Relaxed structures from a DFT study of Si on In's site at the inversion domain boundary of the type IDB* on (10-10) in InN (P63mc)

They can include metastable forms and reference structures, such as a clean host or a free molecule. Learned potentials proposed many of the starting structures, and made any amorphous part.

A guest at one site (In143N144Si, charge +1), relaxed in r2SCAN:
288
Lattice="10.6427 0 0 0 11.4441 0 0 0 36.9844" pbc="T T T"
In 7.096 0.01 0.984
N 0.031 3.546 1.003
N 3.518 3.546 1.003
N 7.096 3.568 0.981
In 0.02 5.734 0.987
In 3.529 5.734 0.987
In 7.096 5.737 0.971
N 0.001 9.293 0.994
N 3.548 9.293 0.994
N 7.096 9.282 0.984
In 0.016 0.007 1.05
In 3.533 0.007 1.05
N 5.321 0.718 2.004
N 8.87 0.718 2.004
In 1.774 2.824 2.045
In 5.322 2.886 1.992
In 8.87 2.886 1.992
N 5.316 6.41 2.001
N 8.875 6.41 2.001
N 1.774 6.492 2.019
In 5.325 8.579 1.993
In 8.867 8.579 1.993
In 1.774 8.661 2.022
N 1.774 0.591 2.332
Si 1.774 0.001 4.035
In 5.28 0.011 4.024
In 8.912 0.011 4.024
N 1.774 3.605 4.038
In 1.774 5.755 4.041
N 5.319 9.298 4.039
N 8.872 9.299 4.039
N 1.774 9.637 4.04
N 5.294 3.541 4.057
N 8.898 3.541 4.057
In 5.304 5.734 4.052
In 8.887 5.734 4.052
N 0.288 0.589 4.88
N 3.261 0.589 4.88
N 7.096 0.696 5.027
In 0.047 2.819 5.023
In 3.502 2.82 5.023
In 7.096 2.872 5.049
N 7.096 6.418 5.046
N 0.018 6.498 5.042
N 3.531 6.498 5.042
In 0.024 8.667 5.037
In 3.525 8.667 5.036
In 7.096 8.588 5.05
N 0.008 3.563 7.05
N 3.54 3.563 7.05
In 0.052 0.013 7.058
In 3.496 0.013 7.058
In 7.096 0.013 7.093
N 7.095 3.58 7.087
In 0.004 5.744 7.087
In 3.544 5.744 7.087
In 7.096 5.744 7.112
N 0.012 9.304 7.09
N 3.536 9.304 7.09
N 7.096 9.294 7.092
N 5.287 0.7 8.016
N 8.904 0.7 8.016
N 1.774 0.72 8.08
In 1.774 2.924 8.098
In 5.314 2.911 8.074
In 8.877 2.911 8.074
N 1.774 6.396 8.094
N 5.312 6.412 8.085
N 8.879 6.412 8.085
In 1.774 8.604 8.104
In 5.316 8.622 8.089
In 8.875 8.622 8.089
In 5.309 0.662 10.214
In 8.882 0.662 10.214
N 1.774 2.882 10.246
N 5.318 2.866 10.225
N 8.872 2.866 10.225
N 5.319 8.599 10.241
N 8.872 8.599 10.241
In 1.774 0.675 10.252
In 1.774 6.38 10.266
In 5.32 6.393 10.256
In 8.871 6.393 10.256
N 1.774 8.587 10.252
In 3.553 3.546 11.245
In 7.095 3.541 11.227
In 10.637 3.546 11.245
N 7.095 5.708 11.242
In 0.001 9.269 11.247
In 3.547 9.269 11.247
In 7.095 9.274 11.236
N -0.001 11.436 11.236
N 3.549 11.436 11.236
N 7.095 11.443 11.204
N 3.552 5.71 11.254
N 10.639 5.71 11.254
In 3.55 0.69 13.301
In 7.095 0.69 13.281
In 10.64 0.69 13.301
N 3.549 2.857 13.292
N 7.095 2.858 13.279
N 10.641 2.857 13.292
In -0.001 6.413 13.313
In 3.549 6.413 13.313
In 7.095 6.412 13.303
N 0 8.581 13.296
N 3.548 8.581 13.296
N 7.095 8.582 13.285
In 1.774 3.544 14.323
In 5.325 3.544 14.321
In 8.865 3.544 14.321
N 1.774 5.717 14.322
N 5.324 5.717 14.321
N 8.866 5.717 14.321
In 1.774 9.268 14.327
In 5.324 9.267 14.323
In 8.866 9.267 14.323
N 1.774 11.441 14.313
N 5.327 11.44 14.308
N 8.863 11.44 14.308
In 1.774 0.685 16.373
In 5.324 0.685 16.369
In 8.866 0.685 16.369
N 1.774 2.856 16.369
N 5.322 2.856 16.367
N 8.868 2.856 16.367
In 1.774 6.407 16.38
In 5.322 6.407 16.378
In 8.868 6.407 16.378
N 1.774 8.578 16.372
N 5.322 8.579 16.369
N 8.868 8.579 16.369
In 3.548 3.545 17.4
In 7.095 3.545 17.401
In 10.642 3.544 17.4
N 3.548 5.717 17.399
N 7.095 5.717 17.4
N 10.642 5.717 17.399
In -0.001 9.268 17.402
In 3.548 9.268 17.402
In 7.095 9.268 17.403
N 3.549 11.44 17.393
N 7.095 11.439 17.395
N 10.641 11.44 17.393
In -0.001 0.685 19.45
In 3.548 0.685 19.45
N 0 2.857 19.448
N 3.548 2.857 19.448
N 7.095 2.857 19.449
N 0 8.579 19.45
N 3.548 8.579 19.449
In 7.095 0.685 19.451
In 0 6.407 19.453
In 3.548 6.407 19.453
In 7.095 6.407 19.454
N 7.095 8.579 19.45
In 1.774 3.547 20.476
In 5.321 3.547 20.477
In 8.869 3.547 20.477
N 1.774 5.719 20.478
N 5.321 5.719 20.479
N 8.869 5.719 20.479
In 1.774 9.27 20.478
In 5.321 9.27 20.478
In 8.869 9.27 20.478
N 1.774 11.442 20.476
N 5.321 11.441 20.477
N 8.869 11.441 20.477
In 1.774 0.687 22.531
In 5.321 0.687 22.531
In 8.869 0.687 22.531
N 1.774 2.859 22.528
N 5.321 2.859 22.529
N 8.869 2.859 22.529
In 1.774 6.409 22.531
In 5.321 6.409 22.531
In 8.869 6.409 22.531
N 1.774 8.582 22.529
N 5.321 8.582 22.53
N 8.869 8.582 22.53
In 0 3.555 23.548
In 3.547 3.555 23.548
In 7.095 3.555 23.548
In 0 9.277 23.549
In 3.548 9.277 23.549
In 7.095 9.277 23.549
N 0 0.002 23.559
N 3.548 0.002 23.559
N 7.095 0.002 23.559
N 0 5.724 23.558
N 3.547 5.724 23.558
N 7.095 5.724 23.558
In -0.001 0.69 25.616
In 3.548 0.69 25.616
In 7.095 0.69 25.616
N -0.001 2.856 25.603
N 3.548 2.856 25.603
N 7.095 2.856 25.603
In -0.001 6.413 25.614
In 3.548 6.413 25.614
In 7.095 6.413 25.614
N -0.001 8.579 25.605
N 3.548 8.579 25.605
N 7.095 8.58 25.605
N 1.774 0.019 26.615
N 5.322 0.02 26.618
N 8.868 0.02 26.618
In 1.774 3.532 26.602
In 5.322 3.532 26.604
In 8.868 3.532 26.604
N 1.774 5.74 26.61
N 5.322 5.74 26.612
N 8.869 5.74 26.612
In 1.774 9.256 26.604
In 5.322 9.256 26.606
In 8.868 9.256 26.606
In 1.774 0.039 28.774
In 5.324 0.039 28.779
In 8.867 0.039 28.779
N 1.774 3.554 28.77
N 5.323 3.553 28.772
N 8.867 3.553 28.772
In 1.774 5.762 28.769
In 5.323 5.762 28.771
In 8.868 5.762 28.771
N 1.774 9.276 28.772
N 5.323 9.277 28.774
N 8.868 9.277 28.774
N 0 0.713 29.788
N 3.547 0.713 29.788
N 7.095 0.712 29.799
In 0 2.88 29.758
In 3.548 2.88 29.758
In 7.095 2.879 29.765
N 0 6.436 29.778
N 3.548 6.436 29.778
N 7.095 6.436 29.783
In 0 8.602 29.76
In 3.548 8.602 29.76
In 7.095 8.603 29.766
In 0.001 0.011 31.833
In 3.547 0.011 31.833
In 7.095 0.013 31.849
N 0 3.564 31.824
N 3.548 3.564 31.824
N 7.095 3.563 31.833
In 0 5.733 31.822
In 3.548 5.733 31.822
In 7.095 5.733 31.828
N 0.001 9.287 31.826
N 3.548 9.287 31.826
N 7.095 9.289 31.833
In 1.774 2.876 32.839
In 5.318 2.876 32.845
In 8.873 2.876 32.845
N 1.774 6.427 32.848
In 1.774 8.598 32.84
In 5.319 8.601 32.845
In 8.872 8.601 32.845
N 1.774 0.703 32.869
N 5.314 0.703 32.878
N 8.877 0.703 32.878
N 5.32 6.427 32.853
N 8.871 6.427 32.853
In 1.774 0.007 34.91
In 5.305 0.015 34.924
In 8.886 0.015 34.924
N 1.774 3.563 34.898
N 5.315 3.56 34.908
N 8.877 3.56 34.908
In 1.774 5.734 34.888
In 5.318 5.733 34.893
In 8.873 5.733 34.893
N 1.774 9.283 34.903
N 5.314 9.289 34.907
N 8.877 9.289 34.907
N 7.096 0.701 35.932
In 0.009 2.874 35.923
In 3.539 2.874 35.923
In 7.096 2.872 35.911
N 0.004 6.42 35.93
N 3.544 6.42 35.93
N 7.096 6.427 35.916
In 0.004 8.592 35.921
In 3.544 8.592 35.921
In 7.096 8.597 35.908
N 0.026 0.699 35.992
N 3.523 0.699 35.992

A guest at one site (In143N144Si, charge +1), relaxed in r2SCAN:
288
Lattice="10.6427 0 0 0 11.4441 0 0 0 36.9844" pbc="T T T"
In 0.021 0.075 0.985
In 3.524 0.075 0.985
N 7.094 3.548 0.998
In 0.044 5.676 0.997
In 3.501 5.676 0.997
In 7.094 5.727 0.97
N 0.015 9.347 0.984
N 3.53 9.347 0.984
N 7.094 9.267 0.98
In 7.094 11.441 0.972
N 0.286 3.442 1.143
N 3.259 3.442 1.143
N 5.317 0.705 1.989
N 8.87 0.705 1.989
N 1.772 1.046 1.986
Si 1.773 2.852 1.99
In 5.278 2.861 2.003
In 8.91 2.861 2.003
N 5.293 6.392 1.971
N 8.895 6.392 1.971
N 1.773 6.456 1.988
In 1.773 8.605 1.986
In 5.303 8.583 1.977
In 8.886 8.583 1.977
N 1.773 3.446 3.691
In 1.773 0.073 4.006
N 5.32 3.573 4.021
N 8.868 3.573 4.021
In 1.773 5.681 3.983
In 5.321 5.741 4.037
In 8.868 5.741 4.037
N 1.773 9.346 4.007
N 5.314 9.265 4.025
N 8.874 9.265 4.025
In 5.323 11.435 4.035
In 8.865 11.435 4.036
N 0 0.704 5.032
N 3.546 0.704 5.032
N 7.094 0.693 5.042
In 0.014 2.858 4.968
In 3.531 2.858 4.968
In 7.094 2.861 5.036
N 0.029 6.4 5.024
N 3.516 6.4 5.024
N 7.094 6.422 5.047
In 0.019 8.585 5.032
In 3.527 8.585 5.032
In 7.094 8.588 5.049
N 0.025 3.566 7.011
N 3.521 3.566 7.011
In 0.003 0.009 7.098
In 3.543 0.009 7.098
In 7.094 0.013 7.111
N 7.094 3.568 7.072
In 0.008 5.735 7.099
In 3.538 5.735 7.099
In 7.095 5.733 7.113
N 0.003 9.287 7.074
N 3.543 9.287 7.074
N 7.094 9.293 7.088
N 1.773 0.685 8.084
N 5.313 0.693 8.078
N 8.875 0.693 8.078
In 1.773 2.889 8.071
In 5.303 2.898 8.057
In 8.885 2.898 8.057
N 1.773 6.41 8.094
N 5.313 6.406 8.084
N 8.876 6.406 8.084
In 1.773 8.62 8.095
In 5.317 8.617 8.089
In 8.872 8.617 8.089
In 5.319 0.684 10.249
In 8.871 0.684 10.249
N 1.774 2.886 10.226
N 5.314 2.893 10.216
N 8.876 2.893 10.216
N 1.774 8.606 10.248
N 5.32 8.602 10.242
N 8.87 8.602 10.242
In 1.774 0.676 10.255
In 1.774 6.398 10.264
In 5.319 6.396 10.258
In 8.872 6.396 10.258
N 3.549 0.002 11.249
N 7.095 0.005 11.241
N 10.641 0.002 11.249
In 0.001 3.556 11.238
In 3.546 3.556 11.238
In 7.095 3.556 11.223
N 7.095 5.721 11.248
In 3.549 9.28 11.246
In 7.095 9.281 11.24
In 10.641 9.28 11.246
N 0 5.721 11.255
N 3.547 5.721 11.255
In 0 0.699 13.309
In 3.548 0.699 13.309
In 7.095 0.7 13.304
N 0.001 2.868 13.289
N 3.548 2.868 13.289
N 7.095 2.869 13.278
In 0 6.422 13.313
In 3.548 6.422 13.313
In 7.095 6.422 13.307
N 0 8.591 13.297
N 3.548 8.591 13.297
N 7.095 8.591 13.292
N 1.774 0.004 14.323
N 5.323 0.005 14.321
N 8.868 0.005 14.321
In 1.774 3.554 14.324
In 5.324 3.554 14.319
In 8.867 3.554 14.319
N 1.774 5.726 14.326
N 5.323 5.726 14.324
N 8.868 5.726 14.324
In 1.774 9.276 14.328
In 5.323 9.276 14.326
In 8.868 9.276 14.326
In 1.774 0.692 16.38
In 5.322 0.693 16.378
In 8.869 0.693 16.378
N 1.774 2.864 16.372
N 5.323 2.865 16.368
N 8.869 2.865 16.368
In 1.774 6.414 16.382
In 5.322 6.414 16.38
In 8.869 6.414 16.38
N 1.774 8.586 16.375
N 5.322 8.586 16.374
N 8.869 8.586 16.374
N 0 0.002 17.402
N 3.549 0.002 17.402
N 7.096 0.002 17.402
In 0 3.552 17.402
In 3.549 3.552 17.402
In 7.096 3.552 17.402
N 0 5.724 17.404
N 3.549 5.724 17.404
N 7.096 5.724 17.404
In 0 9.274 17.405
In 3.549 9.274 17.405
In 7.096 9.274 17.405
In 0 0.69 19.455
In 3.548 0.69 19.455
In 7.096 0.69 19.455
N 0 2.863 19.452
N 3.548 2.863 19.452
N 7.096 2.863 19.452
In 0 6.412 19.457
In 3.548 6.412 19.457
In 7.096 6.412 19.457
N 0.001 8.584 19.454
N 3.548 8.584 19.454
N 7.096 8.584 19.454
N 1.774 0.002 20.482
N 5.322 0.002 20.482
N 8.869 0.002 20.482
In 1.774 3.552 20.481
In 5.322 3.552 20.481
In 8.869 3.552 20.481
N 1.774 5.723 20.484
N 5.322 5.723 20.484
N 8.869 5.723 20.484
In 1.774 9.274 20.481
In 5.322 9.274 20.481
In 8.869 9.274 20.481
In 1.774 0.69 22.534
In 5.322 0.69 22.534
In 8.869 0.69 22.534
N 1.774 2.863 22.535
N 5.322 2.863 22.534
N 8.869 2.863 22.534
In 1.774 6.412 22.536
In 5.322 6.412 22.535
In 8.869 6.412 22.535
N 1.774 8.585 22.534
N 5.322 8.585 22.533
N 8.869 8.585 22.533
N 0 0.004 23.562
N 3.548 0.004 23.562
N 7.096 0.004 23.561
In 0 3.558 23.554
In 3.549 3.558 23.554
In 7.096 3.558 23.553
N 0 5.726 23.564
N 3.548 5.726 23.564
N 7.096 5.726 23.563
In 0 9.279 23.551
In 3.548 9.279 23.551
In 7.096 9.279 23.551
In -0.001 0.693 25.617
In 3.549 0.693 25.617
In 7.095 0.692 25.616
N 3.55 2.859 25.612
N 7.095 2.858 25.61
N 10.641 2.859 25.612
In -0.001 6.413 25.619
In 3.549 6.413 25.619
In 7.095 6.413 25.618
N -0.001 8.579 25.607
N 3.549 8.579 25.607
N 7.095 8.579 25.607
N 1.774 0.02 26.614
N 5.322 0.02 26.617
N 8.868 0.02 26.617
In 1.774 3.533 26.61
In 5.324 3.532 26.615
In 8.867 3.532 26.615
N 1.774 5.74 26.617
N 5.322 5.74 26.621
N 8.868 5.74 26.621
In 1.774 9.257 26.603
In 5.323 9.257 26.606
In 8.868 9.257 26.606
In 1.774 0.041 28.771
In 5.324 0.042 28.774
In 8.866 0.042 28.774
N 1.774 3.555 28.782
N 5.327 3.556 28.787
N 8.863 3.556 28.787
In 1.774 5.763 28.773
In 5.324 5.763 28.777
In 8.866 5.763 28.777
N 1.774 9.277 28.772
N 5.324 9.277 28.775
N 8.866 9.277 28.775
N -0.001 0.714 29.782
N 3.548 0.714 29.782
N 7.095 0.715 29.793
In 3.549 2.88 29.767
In 7.095 2.881 29.79
In 10.64 2.88 29.767
N 0 6.436 29.784
N 3.548 6.436 29.784
N 7.095 6.434 29.796
In -0.001 8.602 29.757
In 3.548 8.602 29.757
In 7.095 8.602 29.766
In 3.549 0.009 31.822
In 7.094 0.011 31.836
In 10.64 0.009 31.822
N 3.55 3.561 31.839
N 10.639 3.561 31.839
In 3.548 5.729 31.825
In 7.095 5.728 31.839
In 10.641 5.729 31.825
N 3.549 9.285 31.824
N 7.095 9.285 31.835
N 10.64 9.285 31.824
N 7.094 3.557 31.874
N 1.773 0.699 32.849
In 1.773 2.87 32.844
N 1.773 6.425 32.849
In 1.773 8.595 32.832
In 5.318 8.592 32.843
In 8.871 8.592 32.843
N 5.317 0.703 32.861
N 8.872 0.703 32.861
In 5.308 2.873 32.88
In 8.881 2.873 32.879
N 5.316 6.418 32.863
N 8.873 6.418 32.863
In 5.314 0.002 34.898
In 8.874 0.002 34.898
N 1.773 3.574 34.902
In 1.773 5.742 34.887
In 5.313 5.729 34.905
In 8.875 5.729 34.905
N 1.773 9.265 34.898
N 5.311 9.274 34.904
N 8.877 9.274 34.904
In 1.773 11.434 34.881
N 5.285 3.553 34.968
N 8.903 3.553 34.968
N 0.011 0.702 35.919
N 3.535 0.702 35.919
N 7.094 0.688 35.917
In 7.094 2.855 35.927
N 7.094 6.416 35.916
In 0.003 8.588 35.93
In 3.543 8.588 35.93
In 7.094 8.587 35.907
In 0.053 2.859 35.961
In 3.493 2.859 35.961
N 0.006 6.4 35.953
N 3.54 6.4 35.953

A guest at one site (In143N144Si, charge +1), relaxed in r2SCAN:
288
Lattice="10.6427 0 0 0 11.4441 0 0 0 36.9844" pbc="T T T"
In 3.507 0.003 0.95
In 7.139 0.003 0.95
N 3.522 3.534 0.984
N 7.124 3.534 0.984
N 0.001 3.598 0.966
In 0.001 5.747 0.967
In 3.531 5.725 0.977
In 7.114 5.725 0.977
N 3.546 9.291 0.965
N 7.099 9.291 0.965
N 0.001 9.63 0.967
Si 0.002 11.437 0.962
N 1.488 0.583 1.81
N 9.158 0.583 1.81
N 5.323 0.689 1.955
In 1.729 2.817 1.957
In 8.916 2.817 1.957
In 5.323 2.868 1.984
N 5.323 6.409 1.974
N 1.759 6.489 1.97
N 8.887 6.488 1.97
In 5.323 8.583 1.982
In 1.752 8.661 1.969
In 8.893 8.66 1.969
In 1.721 0.003 3.979
In 5.323 -0.001 4.013
In 8.924 0.003 3.979
N 1.768 3.544 3.985
N 8.877 3.544 3.985
N 5.323 3.56 4.023
In 1.771 5.733 4.01
In 5.323 5.731 4.033
In 8.874 5.733 4.01
N 1.763 9.29 4.019
N 5.323 9.276 4.021
N 8.882 9.29 4.019
N 0.001 0.716 5.036
N 3.514 0.695 4.968
N 7.131 0.695 4.968
In 0.001 2.882 5.045
In 3.541 2.869 5.026
In 7.104 2.869 5.026
N 0.001 6.407 5.04
N 3.539 6.418 5.034
N 7.106 6.417 5.034
In 3.543 8.586 5.035
In 7.103 8.586 5.035
In 0.001 8.574 5.052
In 0.001 0.016 7.101
In 3.537 0.02 7.065
In 7.108 0.02 7.065
N 0.001 3.577 7.083
N 3.543 3.571 7.068
N 7.101 3.571 7.068
In 0.001 5.741 7.113
In 3.545 5.739 7.102
In 7.099 5.739 7.102
N 0.001 9.295 7.084
N 3.545 9.299 7.073
N 7.099 9.299 7.073
N 5.322 0.695 8.04
N 1.778 0.694 8.076
N 8.867 0.694 8.076
In 1.775 2.901 8.091
In 5.322 2.903 8.074
In 8.869 2.901 8.091
N 1.776 6.417 8.091
N 5.322 6.418 8.08
N 8.868 6.417 8.091
In 1.777 8.625 8.096
In 5.322 8.629 8.083
In 8.867 8.625 8.096
In 5.321 0.666 10.227
N 1.774 2.877 10.243
N 5.321 2.873 10.228
N 8.869 2.877 10.243
N 1.774 8.602 10.249
N 5.321 8.604 10.239
N 8.868 8.602 10.249
In 1.775 0.669 10.25
In 8.867 0.669 10.25
In 1.775 6.395 10.261
In 5.321 6.397 10.252
In 8.868 6.395 10.261
In 3.551 3.549 11.24
In 7.091 3.549 11.24
In 0 3.551 11.245
In 0 9.275 11.249
In 3.55 9.275 11.246
In 7.093 9.275 11.246
N 0 11.441 11.247
N 3.553 11.441 11.241
N 7.089 11.441 11.241
N 0 5.717 11.254
N 3.551 5.715 11.251
N 7.092 5.715 11.251
In 0 0.695 13.308
In 3.55 0.695 13.303
In 7.092 0.695 13.303
N -0.001 2.863 13.297
N 3.548 2.863 13.293
N 7.093 2.863 13.293
In 0 6.417 13.313
In 3.548 6.416 13.31
In 7.094 6.416 13.31
N -0.001 8.585 13.3
N 3.548 8.585 13.297
N 7.094 8.585 13.297
N 1.775 0.001 14.321
N 5.321 0 14.323
N 8.866 0.001 14.321
In 1.775 3.549 14.326
In 5.321 3.549 14.327
In 8.867 3.549 14.326
N 1.774 5.721 14.326
N 5.321 5.721 14.327
N 8.867 5.721 14.326
In 1.774 9.272 14.328
In 5.321 9.271 14.329
In 8.867 9.272 14.328
In 1.774 0.689 16.378
In 5.321 0.689 16.379
In 8.868 0.689 16.378
N 1.773 2.86 16.375
N 5.321 2.86 16.375
N 8.868 2.86 16.375
In 1.773 6.411 16.381
In 5.321 6.411 16.382
In 8.868 6.411 16.381
N 1.773 8.583 16.377
N 5.321 8.583 16.377
N 8.868 8.583 16.377
N -0.001 -0.001 17.404
N 3.547 -0.001 17.405
N 7.094 -0.001 17.405
In -0.001 3.549 17.404
In 3.547 3.549 17.405
In 7.094 3.549 17.405
N -0.001 5.721 17.405
N 3.547 5.721 17.406
N 7.094 5.721 17.406
In -0.001 9.271 17.406
In 3.547 9.271 17.407
In 7.094 9.271 17.407
In -0.001 0.688 19.457
In 3.547 0.688 19.457
In 7.094 0.688 19.457
N -0.001 2.86 19.455
N 3.547 2.86 19.456
N 7.094 2.86 19.456
In -0.001 6.41 19.457
In 3.547 6.411 19.457
In 7.094 6.411 19.457
N -0.001 8.583 19.457
N 3.547 8.583 19.457
N 7.094 8.583 19.457
N 1.773 0.001 20.487
N 5.321 0.001 20.487
N 8.868 0.001 20.487
In 1.773 3.551 20.481
In 5.321 3.551 20.482
In 8.868 3.551 20.481
N 1.773 5.722 20.485
N 5.321 5.722 20.485
N 8.868 5.722 20.485
In 1.773 9.273 20.483
In 5.321 9.273 20.483
In 8.868 9.273 20.483
In 1.774 0.69 22.538
In 5.321 0.69 22.538
In 8.867 0.69 22.538
N 1.774 2.863 22.536
N 5.321 2.863 22.535
N 8.868 2.863 22.536
In 1.774 6.412 22.536
In 5.321 6.412 22.535
In 8.868 6.412 22.536
N 1.774 8.585 22.537
N 5.321 8.585 22.537
N 8.867 8.585 22.537
N -0.001 0.005 23.567
N 3.548 0.005 23.57
N 7.094 0.005 23.57
In -0.001 3.558 23.551
In 3.547 3.558 23.553
In 7.094 3.558 23.553
N -0.001 5.727 23.563
N 3.547 5.727 23.565
N 7.094 5.727 23.565
In -0.001 9.28 23.553
In 3.548 9.28 23.555
In 7.094 9.28 23.555
In 0 0.693 25.621
In 3.549 0.693 25.625
In 7.093 0.693 25.625
N 0 2.859 25.608
N 3.549 2.859 25.61
N 7.093 2.859 25.61
In 0 6.416 25.617
In 3.549 6.417 25.619
In 7.093 6.417 25.619
N 0 8.582 25.61
N 3.55 8.583 25.613
N 7.092 8.583 25.613
N 1.773 0.023 26.626
N 5.321 0.027 26.638
N 8.869 0.023 26.626
In 1.774 3.535 26.604
In 5.321 3.534 26.61
In 8.868 3.535 26.604
N 1.774 5.742 26.616
N 5.321 5.741 26.621
N 8.868 5.742 26.616
In 1.773 9.259 26.608
In 5.321 9.263 26.615
In 8.869 9.259 26.608
In 1.773 0.038 28.783
In 5.322 0.039 28.8
In 8.87 0.038 28.783
N 1.774 3.552 28.774
N 5.322 3.551 28.782
N 8.869 3.552 28.774
In 1.775 5.761 28.771
In 5.322 5.761 28.777
In 8.869 5.761 28.771
N 1.774 9.276 28.778
N 5.322 9.277 28.786
N 8.87 9.276 28.778
N 0 0.71 29.803
N 3.54 0.71 29.812
N 7.104 0.71 29.812
In 0 2.877 29.759
In 3.545 2.877 29.765
In 7.099 2.877 29.765
N 0 6.434 29.782
N 3.546 6.434 29.787
N 7.097 6.434 29.787
In 0 8.599 29.761
In 3.545 8.601 29.767
In 7.098 8.601 29.767
In 0.001 0.001 31.845
N 0.001 3.56 31.825
N 3.541 3.556 31.835
N 7.103 3.556 31.835
In 0.001 5.728 31.822
In 3.545 5.727 31.828
In 7.1 5.727 31.827
N 0.001 9.28 31.831
N 3.541 9.286 31.835
N 7.104 9.286 31.835
In 3.532 0.009 31.858
In 7.113 0.009 31.858
In 1.766 2.872 32.849
In 5.322 2.869 32.836
In 8.879 2.872 32.849
N 5.322 6.424 32.844
In 1.771 8.59 32.847
In 5.322 8.595 32.834
In 8.874 8.59 32.847
N 1.749 0.697 32.92
N 5.322 0.699 32.86
N 8.895 0.697 32.92
N 1.771 6.417 32.858
N 8.873 6.417 32.858
In 5.323 0.004 34.897
N 1.745 3.541 34.916
N 8.901 3.541 34.916
N 5.323 3.563 34.893
In 1.756 5.729 34.9
In 5.323 5.731 34.884
In 8.89 5.729 34.9
N 1.775 9.288 34.906
N 5.323 9.277 34.896
N 8.871 9.288 34.906
In 1.76 0.001 34.963
In 8.886 0.001 34.963
N 3.548 0.713 35.917
N 7.097 0.713 35.917
In 3.549 2.881 35.904
In 7.097 2.881 35.904
N 3.543 6.405 35.913
N 7.103 6.405 35.913
N 0.001 6.487 35.931
In 3.551 8.574 35.905
In 7.094 8.574 35.905
In 0.001 8.657 35.934
In 0.001 2.819 35.958
N 0.001 0.585 36.245
